Relaxed structures from a DFT study of these cases:
- a Ge dangling bond (backed by three O) with added H near the interface of nitrided GeO2 on Ge(001)
- a Ge dangling bond (backed by three O) near the interface of nitrided GeO2 on Ge(001)

They can include metastable forms and reference structures, such as a clean host or a free molecule. Learned potentials proposed many of the starting structures, and made any amorphous part.

A periodic cell (Ge125H5N8O56, charge -1), relaxed in HSE06:
194
Lattice="11.3532 0 0 0 11.3532 0 0.4159 -0.037 28.0251" pbc="T T T"
O 5.729 11.119 0.192
O 5.735 5.312 0.302
O 3.908 2.835 0.587
Ge 4.543 9.89 0.687
Ge 6.984 6.479 0.831
Ge 1.474 7.066 0.839
Ge 1.229 0.82 0.958
Ge 9.612 3.494 1.045
Ge 10.689 10.471 1.01
Ge 7.752 1.883 1.233
Ge 4.669 4.275 1.291
Ge 5.885 8.355 2.076
Ge 0.2 2.649 2.238
Ge 8.714 5.469 2.242
Ge 3.052 11.172 2.244
Ge 8.827 0.002 2.323
Ge 2.95 5.663 2.257
Ge 0.235 8.586 2.294
Ge 6.017 2.824 2.637
Ge 7.324 9.814 3.534
Ge 1.582 4.156 3.62
Ge 10.12 7.04 3.571
Ge 4.448 7.065 3.647
Ge 4.448 1.287 3.681
Ge 10.189 1.358 3.83
Ge 1.713 9.825 3.791
Ge 7.425 4.257 3.948
Ge 0.183 5.611 5.027
Ge 8.708 8.442 5.032
Ge 5.907 11.22 5.034
Ge 3.018 2.754 5.062
Ge 5.869 5.685 5.141
Ge 3.106 8.423 5.173
Ge 0.267 11.274 5.159
Ge 8.812 2.78 5.26
Ge 7.294 1.321 6.498
Ge 4.433 4.203 6.481
Ge 1.62 6.991 6.492
Ge 7.288 7.109 6.535
Ge 4.508 9.879 6.543
Ge 10.135 9.86 6.491
Ge 1.629 1.383 6.557
Ge 10.194 4.254 6.586
Ge 5.864 2.778 7.875
Ge 3.034 5.608 7.94
Ge 8.719 5.678 7.919
Ge 0.208 8.443 7.887
Ge 3.065 11.311 7.922
Ge 8.726 11.297 7.924
Ge 0.231 2.816 7.984
Ge 5.892 8.493 7.991
Ge 4.454 1.392 9.326
Ge 7.266 4.246 9.273
Ge 10.138 7.085 9.337
Ge 1.628 9.87 9.309
Ge 10.111 1.404 9.365
Ge 1.635 4.222 9.396
Ge 4.439 7.059 9.373
Ge 7.313 9.925 9.371
Ge 5.873 0.005 10.738
Ge 8.658 2.885 10.731
Ge 0.203 5.685 10.748
Ge 0.204 11.287 10.712
Ge 3.055 2.79 10.77
Ge 5.881 5.633 10.753
Ge 3.022 8.492 10.801
Ge 8.724 8.497 10.753
Ge 1.627 1.333 12.13
Ge 7.201 1.5 12.141
Ge 10.069 4.343 12.139
Ge 4.458 4.222 12.175
Ge 1.582 7.072 12.227
Ge 7.303 7.084 12.158
Ge 4.487 9.944 12.179
Ge 10.133 9.906 12.161
Ge 8.669 0.074 13.413
Ge 11.474 2.801 13.367
Ge 3.088 0.003 13.62
Ge 3.046 5.617 13.577
Ge 5.908 8.503 13.576
Ge 5.79 2.838 13.691
Ge 8.715 5.785 13.671
Ge 11.474 8.472 13.651
Ge 10.037 1.493 14.819
Ge 1.497 4.136 14.801
Ge 1.625 9.916 14.94
Ge 7.311 10.068 14.882
Ge 7.291 4.289 14.99
Ge 4.468 7.084 14.969
Ge 4.362 1.436 15.212
Ge 9.978 7.269 15.28
Ge 11.55 0.128 16.098
Ge 0.328 5.742 16.188
Ge 8.725 2.89 16.324
Ge 2.739 8.178 16.287
Ge 6.028 5.852 16.385
Ge 5.927 -0.017 16.463
Ge 2.495 2.619 16.464
O 1.737 6.752 16.454
Ge 9.004 9.344 16.489
O 7.212 7.091 16.908
N 1.241 1.355 17.104
N 10.405 10.405 17.125
H 9.671 3.712 17.194
O 4.857 10.326 17.456
Ge 7.191 1.647 17.734
O 11.53 4.802 17.706
O 5.661 2.554 17.942
O 5.344 5.321 17.92
N 2.923 3.696 17.954
O 3.078 8.362 17.994
N 8.008 9.493 18.075
Ge 4.657 3.842 18.542
Ge 7.229 7.897 18.483
O 11.108 7.966 18.657
Ge 4.424 9.169 18.696
Ge 11.035 9.709 18.721
Ge 1.451 0.748 18.793
Ge 1.528 4.551 18.812
O 1.297 10.358 18.773
O 5.619 7.987 19.09
N 8.101 1.207 19.301
O 3.029 1.101 19.41
O 1.815 6.12 19.515
Ge 8.36 10.704 19.476
O 8.195 6.997 19.57
O 8.414 4.139 19.746
O 11.526 1.154 19.894
Ge 0.403 7.03 20.011
O 9.968 10.252 20.002
O 1.008 3.684 20.218
O 3.997 9.836 20.232
O 4.783 3.86 20.278
Ge 8.79 5.688 20.514
Ge 8.349 2.567 20.572
O 10.514 5.924 20.553
O 7.162 10.155 20.597
Ge 3.789 0.128 20.659
O 5.303 0.965 20.781
Ge 11.518 2.438 21.064
O 0.998 8.277 21.067
Ge 5.314 2.61 21.386
O 9.832 2.556 21.503
O 7.021 2.764 21.725
O 2.88 0.212 22.124
O 8.038 5.738 22.088
Ge 7.218 10.013 22.338
O 1.052 2.237 22.541
O 8.124 8.533 22.576
O 4.134 2.679 22.679
Ge 1.338 8.005 22.765
O 8.242 -0.031 22.944
O 5.651 7.294 22.872
H 5.824 10.06 22.911
Ge 2.666 1.737 22.996
O 0.542 6.482 22.984
Ge 7.363 7.042 23.045
O 3.026 8.059 23.172
O 0.513 9.344 23.535
H 0.848 6.078 23.819
Ge 4.29 7.147 23.987
O 4.058 5.471 24.215
Ge 8.571 0.07 24.657
O 2.68 1.308 24.667
Ge 2.618 4.447 24.711
O 7.673 6.838 24.727
O 9.284 1.619 25.044
Ge 11.161 9.594 25.093
O 9.467 9.99 25.099
O 1.638 5.992 25.305
O 7.014 11.216 25.447
H 6.995 4.09 25.509
O 4.735 7.958 25.504
N 7.973 4.202 25.736
O 10.246 5.815 25.669
O 0.443 11.098 25.728
O 2.99 10.034 25.771
Ge 2.111 0.177 25.859
Ge 8.53 5.901 25.893
O 5.028 1.587 26.225
O 11.453 8.284 26.195
Ge 8.835 2.743 26.333
Ge 11.697 6.539 26.291
O 3.287 3.965 26.381
Ge 3.87 8.852 26.721
Ge 6.434 0.758 26.831
Ge 3.69 2.436 27.021
N 2.366 1.191 27.328
O 10.204 3.327 27.281
O 8.235 6.831 27.363
N 7.775 1.778 27.46
O 2.733 7.78 27.525
H 10.554 9.969 27.701
O 0.59 6.162 28.001

A periodic cell (Ge125H5N8O56, charge -1), relaxed in HSE06:
194
Lattice="11.3532 0 0 0 11.3532 0 0.4159 -0.037 28.0251" pbc="T T T"
O 5.69 11.165 0.146
O 5.658 5.553 0.289
Ge 1.37 7.083 0.725
Ge 6.967 6.64 0.822
Ge 4.518 9.972 0.751
Ge 1.226 0.947 0.906
Ge 9.611 3.579 1.009
Ge 10.681 10.572 0.984
Ge 4.508 4.478 1.112
Ge 7.777 1.922 1.203
Ge 5.869 8.454 2.127
Ge 0.184 2.738 2.234
Ge 8.687 5.557 2.186
Ge 0.254 8.674 2.219
Ge 3.004 11.261 2.245
Ge 8.831 0.068 2.343
Ge 2.847 5.764 2.286
Ge 5.872 2.874 2.371
Ge 10.122 7.117 3.517
Ge 4.422 1.375 3.645
Ge 1.559 4.214 3.65
Ge 4.385 7.15 3.649
Ge 7.322 9.891 3.56
Ge 10.176 1.435 3.831
Ge 7.286 4.293 3.783
Ge 1.665 9.899 3.781
Ge 0.142 5.675 5.019
Ge 8.706 8.483 5.023
Ge 5.886 11.304 5.021
Ge 2.998 2.805 5.07
Ge 5.819 5.728 5.095
Ge 8.71 2.859 5.17
Ge 3.064 8.508 5.176
Ge 0.234 11.338 5.167
Ge 7.275 1.382 6.492
Ge 4.417 4.25 6.483
Ge 10.12 4.3 6.537
Ge 1.593 7.044 6.49
Ge 7.266 7.131 6.501
Ge 4.487 9.946 6.535
Ge 10.119 9.898 6.496
Ge 1.615 1.422 6.564
Ge 3.045 -0.006 7.939
Ge 5.844 2.818 7.886
Ge 3.008 5.648 7.937
Ge 8.683 5.71 7.918
Ge 0.187 8.477 7.903
Ge 8.703 11.334 7.919
Ge 0.178 2.856 7.95
Ge 5.871 8.523 7.964
Ge 4.441 1.417 9.34
Ge 7.253 4.269 9.293
Ge 10.117 7.101 9.344
Ge 1.621 9.889 9.327
Ge 10.098 1.424 9.367
Ge 1.6 4.244 9.38
Ge 4.427 7.083 9.372
Ge 7.298 9.939 9.364
Ge 5.86 0.008 10.745
Ge 8.646 2.893 10.748
Ge 0.195 11.304 10.727
Ge 3.023 2.806 10.769
Ge 5.86 5.647 10.769
Ge 0.181 5.691 10.76
Ge 3.014 8.5 10.82
Ge 8.707 8.508 10.764
Ge 1.62 1.34 12.157
Ge 7.197 1.488 12.155
Ge 4.439 4.214 12.188
Ge 10.069 4.33 12.168
Ge 1.576 7.062 12.243
Ge 7.294 7.084 12.178
Ge 4.489 9.942 12.201
Ge 10.139 9.9 12.175
Ge 8.679 0.066 13.426
Ge 11.473 2.792 13.422
Ge 3.086 -0.007 13.643
Ge 3.032 5.597 13.605
Ge 5.909 8.497 13.61
Ge 5.769 2.806 13.706
Ge 8.697 5.758 13.69
Ge 11.476 8.454 13.681
Ge 10.045 1.453 14.866
Ge 1.507 4.11 14.87
Ge 7.353 10.048 14.902
Ge 7.282 4.238 15.004
Ge 4.471 7.049 14.989
Ge 1.646 9.888 14.972
Ge 4.364 1.395 15.264
Ge 9.986 7.211 15.298
Ge 11.561 0.075 16.147
Ge 0.33 5.7 16.268
Ge 2.761 8.137 16.325
Ge 8.717 2.851 16.359
Ge 6.02 5.788 16.404
Ge 2.494 2.574 16.538
O 1.683 6.776 16.532
Ge 9.043 9.271 16.504
Ge 5.963 11.282 16.489
O 7.234 7.007 16.902
N 1.222 1.313 17.172
H 9.652 3.695 17.221
N 10.462 10.292 17.165
O 4.976 10.126 17.409
Ge 7.214 1.587 17.796
O 11.543 4.779 17.803
O 5.341 5.247 17.944
O 5.688 2.494 18.018
O 3.168 8.236 18.029
N 2.92 3.631 18.055
N 8.081 9.381 18.109
Ge 7.323 7.772 18.495
Ge 4.672 3.778 18.607
Ge 4.544 9.018 18.695
Ge 1.55 0.63 18.814
Ge 11.083 9.616 18.776
O 1.357 10.242 18.779
Ge 1.526 4.487 18.919
O 11.167 7.879 18.895
O 5.726 7.836 19.14
O 3.215 0.917 19.211
N 8.158 1.119 19.343
O 8.354 6.81 19.471
Ge 8.409 10.612 19.495
O 1.812 6.027 19.691
O 8.533 4.015 19.862
O 10.027 10.223 20.036
O 0.424 0.983 20.081
O 4.159 9.724 20.22
O 0.95 3.613 20.307
O 4.823 3.778 20.348
Ge 0.41 6.922 20.252
Ge 3.917 0.029 20.55
Ge 8.808 5.593 20.6
O 7.215 10.022 20.599
Ge 8.441 2.432 20.659
O 5.404 0.884 20.776
O 10.512 5.859 20.866
Ge 11.633 2.295 21.199
Ge 5.386 2.511 21.427
O 0.944 7.997 21.478
O 9.928 2.343 21.591
O 7.09 2.672 21.784
O 2.869 0.12 21.909
O 7.894 5.723 22.079
Ge 7.229 9.987 22.346
O 1.214 2.182 22.68
O 4.198 2.512 22.715
O 8.114 8.505 22.679
O 8.226 -0.009 22.877
O 5.579 7.331 22.872
H 5.828 10.057 22.899
Ge 2.793 1.478 23.012
Ge 7.286 7.027 23.077
Ge 1.348 8.156 23.168
O 3.08 8.384 23.228
H 1.827 4.527 23.353
O 0.45 9.593 23.596
Ge 4.298 7.451 24.062
O 0.984 6.855 24.239
O 2.939 0.697 24.539
O 3.89 5.845 24.537
Ge 8.489 0.219 24.593
Ge 2.425 4.873 24.69
O 7.437 6.714 24.754
O 9.192 1.791 24.906
O 9.348 10.159 25.139
O 3.112 3.31 25.229
Ge 11.045 9.767 25.158
O 6.889 0.05 25.317
O 10.128 5.929 25.534
O 4.799 8.348 25.499
O 11.678 11.309 25.737
H 6.928 4.132 25.813
Ge 2.034 0.146 25.916
Ge 8.463 5.978 25.943
N 7.908 4.268 26.015
Ge 11.663 6.635 26.019
O 1.478 5.28 26.081
O 11.309 8.412 26.189
O 2.546 9.871 26.239
Ge 8.868 2.787 26.335
O 5.168 1.905 26.437
Ge 3.581 2.591 26.725
Ge 6.463 0.822 26.824
Ge 3.833 8.865 26.866
N 2.381 1.304 27.257
O 10.268 3.33 27.261
O 8.174 7.017 27.338
N 7.938 1.654 27.421
O 3 7.477 27.534
H 10.507 10.078 27.691
O 11.703 6.537 27.897
O 3.756 3.734 28.016

A periodic cell (Ge125H4N8O56), relaxed in r2SCAN:
193
Lattice="11.3532 0 0 0 11.3532 0 0.4159 -0.037 28.0251" pbc="T T T"
O 5.505 0.069 0.141
O 5.657 5.484 0.16
O 0.131 6.217 0.183
Ge 1.185 0.962 0.836
Ge 6.943 6.575 0.771
Ge 4.51 10.068 0.752
Ge 10.648 10.614 0.926
Ge 9.553 3.592 1.027
Ge 4.461 4.42 0.963
Ge 1.503 7.089 0.995
Ge 7.704 1.947 1.174
Ge 5.882 8.477 2.045
Ge 0.161 2.755 2.192
Ge 8.619 5.549 2.223
Ge 0.166 8.705 2.216
Ge 2.947 11.289 2.221
Ge 8.796 0.087 2.294
Ge 5.803 2.87 2.34
Ge 2.944 5.688 2.361
Ge 10.066 7.122 3.519
Ge 7.314 9.892 3.527
Ge 4.376 1.376 3.633
Ge 4.434 7.17 3.633
Ge 1.538 4.191 3.653
Ge 10.146 1.451 3.793
Ge 7.209 4.285 3.785
Ge 1.605 9.931 3.757
Ge 0.123 5.683 4.997
Ge 8.677 8.498 5.023
Ge 5.86 11.303 4.987
Ge 2.97 2.797 5.079
Ge 8.672 2.86 5.144
Ge 5.811 5.75 5.115
Ge 3.032 8.516 5.12
Ge 0.191 0.009 5.157
Ge 7.249 1.378 6.469
Ge 4.39 4.261 6.473
Ge 10.09 4.305 6.508
Ge 1.577 7.054 6.462
Ge 7.257 7.144 6.511
Ge 4.456 9.946 6.499
Ge 10.095 9.912 6.488
Ge 1.584 1.424 6.563
Ge 3.025 -0.006 7.92
Ge 5.825 2.825 7.864
Ge 0.15 2.869 7.933
Ge 2.983 5.659 7.921
Ge 8.676 5.718 7.909
Ge 0.173 8.487 7.881
Ge 5.842 8.536 7.947
Ge 8.676 11.341 7.906
Ge 4.423 1.422 9.317
Ge 10.077 1.433 9.348
Ge 7.239 4.273 9.271
Ge 10.108 7.112 9.329
Ge 1.605 9.893 9.311
Ge 7.272 9.948 9.348
Ge 1.576 4.256 9.362
Ge 4.407 7.09 9.353
Ge 5.842 0.02 10.73
Ge 3.006 2.815 10.745
Ge 8.63 2.901 10.729
Ge 0.168 5.705 10.748
Ge 5.847 5.656 10.744
Ge 8.69 8.52 10.743
Ge 0.178 11.312 10.704
Ge 2.999 8.505 10.802
Ge 1.608 1.346 12.132
Ge 7.186 1.496 12.137
Ge 10.055 4.34 12.145
Ge 4.426 4.226 12.162
Ge 1.565 7.074 12.23
Ge 7.28 7.092 12.156
Ge 4.475 9.945 12.182
Ge 10.121 9.913 12.156
Ge 8.665 0.076 13.415
Ge 11.463 2.803 13.392
Ge 3.072 -0.007 13.621
Ge 3.027 5.609 13.583
Ge 5.897 8.502 13.593
Ge 5.763 2.823 13.681
Ge 8.689 5.774 13.666
Ge 11.468 8.474 13.664
Ge 10.039 1.47 14.842
Ge 1.509 4.109 14.834
Ge 7.344 10.047 14.889
Ge 7.274 4.258 14.98
Ge 4.458 7.061 14.979
Ge 1.635 9.9 14.969
Ge 4.373 1.387 15.224
Ge 9.985 7.223 15.277
Ge 11.556 0.103 16.133
Ge 0.33 5.703 16.224
Ge 8.718 2.878 16.326
Ge 2.752 8.146 16.325
Ge 6.017 5.805 16.39
Ge 2.514 2.564 16.485
O 1.69 6.766 16.543
Ge 9.041 9.287 16.493
Ge 5.964 11.291 16.478
O 7.224 7.04 16.891
N 1.21 1.348 17.169
H 9.651 3.718 17.191
N 10.448 10.334 17.167
O 4.932 10.195 17.436
Ge 7.231 1.605 17.761
O 11.525 4.778 17.764
O 5.692 2.478 18.042
N 2.955 3.643 17.976
O 5.394 5.27 17.962
O 3.163 8.242 18.037
N 8.058 9.416 18.093
Ge 7.309 7.8 18.487
Ge 4.688 3.794 18.582
Ge 4.53 9.051 18.703
Ge 1.533 0.673 18.822
Ge 1.55 4.473 18.828
O 11.207 7.898 18.838
Ge 11.096 9.642 18.762
O 1.373 10.274 18.788
O 5.722 7.875 19.17
O 3.191 0.99 19.257
N 8.192 1.151 19.312
O 8.373 6.882 19.483
Ge 8.422 10.64 19.476
O 1.884 6.016 19.571
O 8.524 4.05 19.794
O 10.025 10.198 20.046
O 0.392 0.981 20.105
Ge 0.482 6.898 20.142
O 0.997 3.603 20.23
O 4.122 9.738 20.243
O 4.797 3.814 20.332
Ge 8.855 5.613 20.546
Ge 3.893 0.052 20.565
Ge 8.442 2.475 20.62
O 7.196 10.13 20.595
O 5.388 0.899 20.818
O 10.57 5.86 20.796
Ge 11.623 2.351 21.168
Ge 5.379 2.553 21.407
O 1.129 7.894 21.411
O 9.92 2.433 21.584
O 7.091 2.708 21.762
O 2.862 0.132 21.957
O 7.988 5.704 22.072
Ge 7.287 10.011 22.333
O 8.209 8.522 22.531
O 1.206 2.275 22.663
O 4.197 2.601 22.723
O 5.702 7.358 22.936
H 5.908 10.056 22.939
Ge 2.782 1.56 22.968
Ge 7.433 7.055 23.033
O 8.331 11.3 22.956
Ge 1.496 7.46 23.055
O 1.627 5.684 23.238
O 3.049 8.144 23.5
O 11.524 8.285 23.872
Ge 4.472 7.363 24.174
O 2.976 0.899 24.567
O 4.181 5.673 24.554
Ge 8.59 0.047 24.689
Ge 2.513 5.162 24.697
O 7.717 6.87 24.727
O 9.401 1.553 25.075
O 2.603 3.489 25.206
Ge 11.068 9.377 25.154
O 9.391 9.9 25.163
O 0.465 10.971 25.152
H 7.141 4.091 25.251
O 6.956 -0.011 25.39
N 8.101 4.203 25.555
O 10.34 5.882 25.649
O 4.909 8.222 25.644
Ge 2.038 0.037 25.77
O 1.79 6.287 25.816
Ge 8.596 5.901 25.861
O 5.036 1.956 26.14
O 2.615 9.789 26.129
Ge 8.895 2.754 26.277
Ge 3.421 2.582 26.527
Ge 11.607 6.656 26.543
O 11.335 8.397 26.593
Ge 6.352 0.948 26.737
Ge 3.884 8.871 26.927
N 2.242 1.263 27.111
O 10.218 3.397 27.258
O 8.338 6.809 27.346
N 7.76 1.863 27.385
H 10.473 10.327 27.575
O 3.687 3.747 27.813
O 3.115 7.558 27.814
